Relaxed structures from a DFT study of a Si dangling bond (backed by three Si) near the interface of HfO2 on Si(001)

They can include metastable forms and reference structures, such as a clean host or a free molecule. Learned potentials proposed many of the starting structures, and made any amorphous part.

A reaction's end (H5Hf39O90Si104, charge +1), relaxed in r2SCAN:
238
Lattice="10.8885 0 0 0 10.8885 0 -0.3885 -0.5417 31.6355" pbc="T T T"
O 1.327 9.339 0.156
O 1.197 4.138 0.267
Si 7.639 8.368 0.374
Si 0.162 10.472 0.401
Si 5.357 10.697 0.421
Si 2.412 3.063 0.53
Si 10.876 5.179 0.649
Si 7.449 3.167 0.722
Si 5.831 4.961 0.719
Si 2.392 8.208 0.676
Si 1.242 1.304 1.669
Si 9.326 9.464 1.683
Si 6.539 1.324 1.827
Si 9.307 4.011 1.913
Si 3.978 4.093 1.92
Si 6.7 6.782 1.887
Si 3.929 9.486 1.869
Si 1.146 6.736 1.962
Si 8.015 -0.032 3.096
Si 10.73 2.589 3.131
Si 2.555 0.004 3.164
Si 5.285 8.111 3.215
Si 10.63 8.14 3.189
Si 5.222 2.644 3.27
Si 2.591 5.43 3.262
Si 8.056 5.457 3.282
Si 9.358 1.289 4.525
Si 1.194 4.002 4.514
Si 1.16 9.51 4.505
Si 6.668 9.504 4.511
Si 3.879 1.302 4.614
Si 6.632 4.049 4.559
Si 3.917 6.792 4.61
Si 9.387 6.791 4.641
Si 5.295 -0.056 5.903
Si 10.702 -0.05 5.907
Si 2.529 2.682 5.935
Si 8.009 2.674 5.889
Si 5.273 5.403 5.936
Si 10.762 5.383 5.911
Si 2.522 8.156 5.904
Si 7.989 8.156 5.927
Si 9.371 4.038 7.249
Si 1.166 1.318 7.269
Si 6.645 1.316 7.269
Si 3.905 4.041 7.294
Si 1.208 6.757 7.285
Si 6.635 6.784 7.272
Si 3.914 9.488 7.257
Si 9.354 9.491 7.296
Si 2.553 -0.035 8.598
Si 5.28 2.673 8.634
Si 10.715 2.689 8.627
Si 8.015 5.416 8.592
Si 5.258 8.124 8.628
Si 10.712 8.109 8.634
Si 7.992 -0.04 8.656
Si 2.563 5.408 8.667
Si 3.893 1.309 9.983
Si 9.363 1.34 9.991
Si 1.182 4.034 10.011
Si 6.658 4.072 9.952
Si 9.352 6.745 10.001
Si 3.939 6.765 10.022
Si 1.214 9.48 9.954
Si 6.604 9.479 10.005
Si -0.135 -0.039 11.297
Si 8.014 2.74 11.319
Si 2.563 8.143 11.343
Si 7.949 8.075 11.346
Si 5.229 -0.045 11.361
Si 2.55 2.667 11.364
Si 5.314 5.389 11.361
Si 10.72 5.399 11.377
Si 6.586 1.419 12.605
Si 9.353 9.485 12.573
Si 1.211 1.276 12.73
Si 3.948 4.016 12.702
Si 1.227 6.769 12.696
Si 9.363 4.051 12.764
Si 6.635 6.715 12.799
Si 3.887 9.47 12.767
Si 7.984 0.037 13.794
Si 2.661 5.439 14.048
Si 10.7 8.154 13.951
Si -0.154 2.642 14.077
Si 5.285 2.691 14.118
Si 5.224 8.077 14.125
Si 2.555 -0.038 14.168
Si 7.997 5.34 14.206
Si 6.653 9.614 15.141
Si 9.227 1.306 15.3
Si 1.438 3.899 15.322
Si 9.399 6.828 15.39
Si 1.115 9.449 15.419
Si 3.981 1.291 15.538
Si 6.59 4.015 15.614
Si 3.937 6.704 15.622
H 0.385 4.766 16.075
Si 8.062 8.388 16.444
Si 10.317 -0.28 16.572
Si 2.055 7.696 16.652
Si 5.545 -0.013 16.755
Si 7.68 2.292 16.795
Si 2.945 2.912 16.892
Si 0.219 6.203 16.881
Si 5.139 5.197 17.115
O 9.169 9.489 17.2
O 6.638 1.102 17.326
O 6.951 7.656 17.331
O 4.016 4.01 17.546
O 10.574 0.432 18.029
H 8.387 2.834 17.981
O 4.982 9.897 17.955
H 2.251 8.106 18.058
O 2.308 2.294 18.243
O 0.024 5.551 18.311
O 5.708 5.758 18.538
Hf 5.962 8.007 19.059
Hf 9.216 10.246 19.324
O 7.711 8.989 19.401
Hf 0.982 1.415 19.484
O 1.663 10.307 19.543
O 3.898 7.9 19.585
Hf 3.669 10.019 19.716
O 10.567 2.873 19.766
O 8.565 6.146 19.838
O 8.08 0.92 19.89
O 4.336 1.077 19.926
O 5.984 3.028 20.043
Hf 10.101 4.872 20.04
Hf 3.955 3.182 20.262
O 10.11 8.755 20.307
O 2.486 4.566 20.497
Hf 6.83 4.959 20.474
O 5.489 9.729 20.616
O 8.51 3.79 20.72
O 10.479 0.394 20.788
Hf 6.245 0.891 20.788
O 6.517 7.131 20.755
O 2.092 1.985 21.072
O 4.818 5.069 21.077
Hf 3.333 6.629 21.157
Hf 8.38 7.868 21.184
Hf 9.2 2.008 21.415
Hf 0.857 9.591 21.487
O 0.362 5.293 21.575
O 1.521 7.661 21.586
O 2.95 10.078 21.638
O 7.633 9.91 21.878
O 7.3 1.939 22.202
O 4.052 2.887 22.272
Hf 1.672 3.825 22.314
O 4.422 7.683 22.338
O 9.146 6.364 22.407
O 6.905 4.954 22.516
O 5.234 0.465 22.648
O -0.216 2.839 22.559
Hf 3.189 0.864 22.772
Hf 5.7 9.126 22.772
O 3.038 5.453 22.949
O 10.191 8.758 22.858
Hf 0.167 6.789 23.023
O 7.427 7.982 23.246
O 1.085 -0.216 23.257
Hf 5.021 4.552 23.255
O 9.234 0.787 23.394
O 2.043 2.276 23.698
Hf 8.625 9.776 23.729
Hf 7.85 6.028 24.032
Hf 0.211 1.498 24.105
Hf 6.778 1.504 24.12
O 0.87 5.059 24.078
O 5.984 3.265 24.429
O 1.641 7.75 24.354
O 6.687 10.369 24.43
O 3.303 -0.242 24.509
O 5.742 6.016 24.525
O 9.937 6.676 24.844
O 4.976 8.61 24.763
Hf 2.622 6.015 24.974
O 3.674 4.267 25.106
O 8.555 4.439 25.224
Hf 1.659 9.59 25.293
O 5.131 1.344 25.603
O 0.259 2.881 25.552
O 8.876 9.637 25.713
O 0.727 0.416 25.802
O 8.005 1.532 25.769
Hf 10.526 4.823 25.786
O 7.662 7.07 25.846
Hf 4.781 10.286 25.92
Hf 5.686 7.276 26.113
Hf 4.398 3.013 26.419
O 3.672 6.858 26.501
O 1.419 5.688 26.567
Hf 9.416 7.79 26.589
O 0.356 8.724 26.744
O 3.054 9.506 26.804
Hf 7.812 3.306 26.864
O 5.955 4.208 26.905
O 6.236 9.214 27.058
Hf 8.021 -0.12 27.326
O 2.522 2.713 27.348
Hf 0.492 1.845 27.376
O 9.789 3.403 27.369
O 9.899 6.011 27.521
O 9.828 0.518 27.876
O 4.502 0.334 27.954
O 7.101 1.711 28.022
Hf 2.36 6.696 28.145
O 6.136 6.747 28.117
O 8.905 8.92 28.225
O 1.443 0.24 28.559
O 3.695 5.304 28.684
Hf -0.061 9.741 28.704
O 4.747 2.964 28.765
O 7.839 4.335 28.754
Hf 3.13 9.951 28.838
Hf 5.874 4.905 28.891
Hf 10.11 4.646 29.033
O 1.645 8.487 29.019
O 0.548 2.996 29.1
O 6.941 -0.432 29.202
Hf 2.525 3.638 29.162
O 1.218 5.39 29.196
O 4.37 8.432 29.228
Hf 6.359 8.491 29.19
Hf 5.646 1.18 29.29
O 7.488 7.348 30.482
O 10.211 10.253 30.525
O 4.419 -0.046 30.641
O 2.794 2.427 30.736
O 5.36 4.863 30.802
H 7.268 2.29 30.876
O 9.777 5.128 30.924
H 2.657 6.99 31.156
O 6.084 9.005 31.567

A reaction's end (H5Hf39O90Si104, charge +1), relaxed in HSE06:
238
Lattice="10.8885 0 0 0 10.8885 0 -0.3885 -0.5417 31.6355" pbc="T T T"
O 1.322 9.356 0.186
O 1.179 4.139 0.303
Si 7.631 8.39 0.4
Si 0.157 10.489 0.41
Si 5.356 10.711 0.439
Si 2.401 3.077 0.556
Si 5.826 4.974 0.738
Si 10.866 5.19 0.662
Si 2.381 8.226 0.709
Si 7.437 3.185 0.764
Si 1.228 1.32 1.687
Si 9.319 9.489 1.699
Si 6.524 1.339 1.854
Si 9.296 4.035 1.934
Si 3.967 4.113 1.937
Si 6.685 6.802 1.903
Si 3.918 9.509 1.89
Si 1.129 6.75 1.979
Si 8.005 -0.013 3.112
Si 10.717 2.609 3.146
Si 2.541 0.024 3.179
Si 5.271 8.13 3.231
Si 10.614 8.158 3.2
Si 5.205 2.662 3.284
Si 2.578 5.449 3.276
Si 8.04 5.478 3.295
Si 9.343 1.312 4.537
Si 1.179 4.022 4.525
Si 1.144 9.528 4.513
Si 6.654 9.523 4.522
Si 3.861 1.323 4.627
Si 6.616 4.069 4.565
Si 3.899 6.814 4.622
Si 9.368 6.813 4.65
Si 5.278 -0.036 5.908
Si 10.686 -0.032 5.912
Si 2.51 2.702 5.944
Si 7.99 2.695 5.895
Si 5.255 5.42 5.941
Si 10.743 5.406 5.915
Si 2.503 8.177 5.911
Si 7.972 8.175 5.934
Si 9.352 4.059 7.249
Si 1.148 1.337 7.273
Si 6.623 1.339 7.272
Si 3.885 4.062 7.297
Si 1.183 6.782 7.288
Si 6.617 6.802 7.272
Si 3.894 9.51 7.258
Si 9.334 9.512 7.299
Si 2.535 -0.014 8.601
Si 5.256 2.692 8.637
Si 10.694 2.707 8.623
Si 7.996 5.435 8.588
Si 5.238 8.143 8.618
Si 10.693 8.139 8.64
Si 7.97 -0.018 8.651
Si 2.533 5.426 8.66
Si 6.637 4.092 9.944
Si 3.867 1.332 9.988
Si 9.341 1.359 9.983
Si 1.159 4.049 10.006
Si 3.907 6.787 10
Si 9.334 6.764 9.993
Si 1.19 9.514 9.963
Si 6.578 9.502 9.991
Si 10.737 0.01 11.308
Si 7.993 2.754 11.305
Si 5.266 5.402 11.329
Si 7.924 8.099 11.321
Si 2.544 8.162 11.328
Si 5.207 -0.028 11.353
Si 2.519 2.686 11.369
Si 10.698 5.415 11.366
Si 9.326 9.512 12.546
Si 6.567 1.435 12.592
Si 3.919 4.037 12.693
Si 9.341 4.061 12.745
Si 1.237 6.758 12.674
Si 6.571 6.75 12.74
Si 1.167 1.339 12.77
Si 3.853 9.496 12.754
Si 7.972 0.06 13.783
Si -0.169 8.178 13.882
Si -0.174 2.731 14.141
Si 5.251 2.696 14.095
Si 7.898 5.333 14.107
Si 2.638 5.429 14.062
Si 5.194 8.103 14.103
Si 2.521 -0.019 14.16
Si 6.61 9.655 15.113
Si 9.231 6.934 15.159
Si 9.212 1.327 15.292
Si 1.083 9.441 15.399
Si 3.943 1.311 15.524
Si 1.329 4.057 15.457
Si 6.553 4.025 15.583
Si 3.928 6.728 15.6
H 10.019 6.101 16.235
Si 8.012 8.437 16.422
Si 10.294 -0.278 16.555
Si 2.037 7.695 16.632
Si 5.504 0.016 16.739
Si 7.652 2.305 16.762
Si 2.907 2.944 16.857
Si 0.635 5.784 16.865
Si 5.119 5.21 17.091
O 9.146 9.49 17.172
O 6.601 1.131 17.293
O 6.943 7.671 17.316
O 3.996 4.028 17.511
O 4.966 9.921 17.94
O 10.581 0.399 18.017
H 8.349 2.851 17.951
H 2.225 8.124 18.032
O 2.302 2.29 18.211
O 0.157 5.412 18.323
O 5.706 5.758 18.509
Hf 5.976 7.988 19.063
Hf 9.233 10.224 19.322
O 7.738 8.954 19.4
Hf 1.008 1.397 19.468
O 1.686 10.299 19.536
O 3.914 7.893 19.58
Hf 3.689 10.009 19.716
O 10.571 2.828 19.779
O 8.608 6.11 19.83
O 8.095 0.889 19.893
O 4.35 1.067 19.95
Hf 10.132 4.835 20.038
O 6.001 3.008 20.063
Hf 3.974 3.172 20.279
O 10.128 8.739 20.307
O 2.513 4.561 20.514
Hf 6.86 4.933 20.487
O 5.515 9.715 20.603
O 8.534 3.765 20.727
O 6.552 7.092 20.735
O 10.501 0.367 20.775
Hf 6.262 0.879 20.794
O 2.111 1.983 21.06
O 4.844 5.051 21.082
Hf 3.353 6.614 21.159
Hf 8.406 7.843 21.179
Hf 9.227 1.98 21.414
Hf 0.871 9.573 21.483
O 0.378 5.267 21.581
O 1.538 7.64 21.587
O 2.958 10.064 21.632
O 7.654 9.874 21.878
O 7.326 1.905 22.213
O 4.058 2.88 22.281
Hf 1.693 3.808 22.323
O 4.453 7.67 22.327
O 9.166 6.347 22.411
O 6.924 4.931 22.525
O 5.247 0.444 22.647
O -0.192 2.813 22.56
Hf 3.201 0.843 22.767
Hf 5.725 9.109 22.775
O 10.213 8.736 22.854
O 3.062 5.449 22.953
Hf 0.185 6.771 23.023
O 7.448 7.959 23.243
O 1.107 -0.234 23.257
Hf 5.037 4.543 23.26
O 9.27 0.756 23.39
O 2.06 2.252 23.694
Hf 8.643 9.754 23.725
Hf 7.872 6.01 24.037
Hf 0.231 1.48 24.105
Hf 6.782 1.485 24.129
O 0.895 5.046 24.083
O 5.973 3.239 24.438
O 1.653 7.734 24.357
O 6.713 10.35 24.416
O 3.324 -0.266 24.505
O 5.773 5.995 24.533
O 9.954 6.652 24.846
O 5.007 8.592 24.767
Hf 2.636 6.005 24.976
O 3.692 4.262 25.104
O 8.576 4.421 25.237
Hf 1.676 9.577 25.29
O 5.148 1.316 25.614
O 0.275 2.861 25.555
O 8.891 9.614 25.711
O 0.754 0.404 25.8
O 8.011 1.514 25.771
Hf 10.546 4.805 25.79
O 7.686 7.053 25.849
Hf 4.793 10.261 25.923
Hf 5.713 7.256 26.12
Hf 4.42 3.001 26.406
O 3.691 6.845 26.501
O 1.441 5.678 26.57
Hf 9.443 7.774 26.587
O 0.372 8.718 26.742
O 3.069 9.497 26.802
Hf 7.839 3.285 26.879
O 5.976 4.174 26.92
O 6.249 9.187 27.061
Hf 8.049 -0.142 27.328
Hf 0.52 1.829 27.375
O 2.552 2.696 27.351
O 9.817 3.393 27.374
O 9.926 5.994 27.523
O 9.856 0.501 27.871
O 4.53 0.303 27.961
O 7.137 1.686 28.034
Hf 2.384 6.675 28.145
O 6.152 6.725 28.128
O 8.937 8.908 28.22
O 1.463 0.223 28.563
O 3.719 5.279 28.681
Hf -0.041 9.729 28.709
O 4.77 2.937 28.785
O 7.858 4.314 28.755
Hf 3.146 9.936 28.834
Hf 5.889 4.877 28.903
Hf 10.14 4.633 29.037
O 1.664 8.469 29.012
O 0.576 2.985 29.094
O 6.962 -0.459 29.198
Hf 2.549 3.619 29.168
O 1.25 5.369 29.2
O 4.381 8.419 29.236
Hf 6.364 8.473 29.193
Hf 5.675 1.153 29.289
O 7.484 7.368 30.513
O 10.228 10.255 30.528
O 4.438 -0.044 30.65
O 2.784 2.442 30.768
O 5.377 4.85 30.815
H 7.262 2.305 30.92
O 9.793 5.124 30.922
H 2.647 7.008 31.192
O 6.08 9.021 31.602
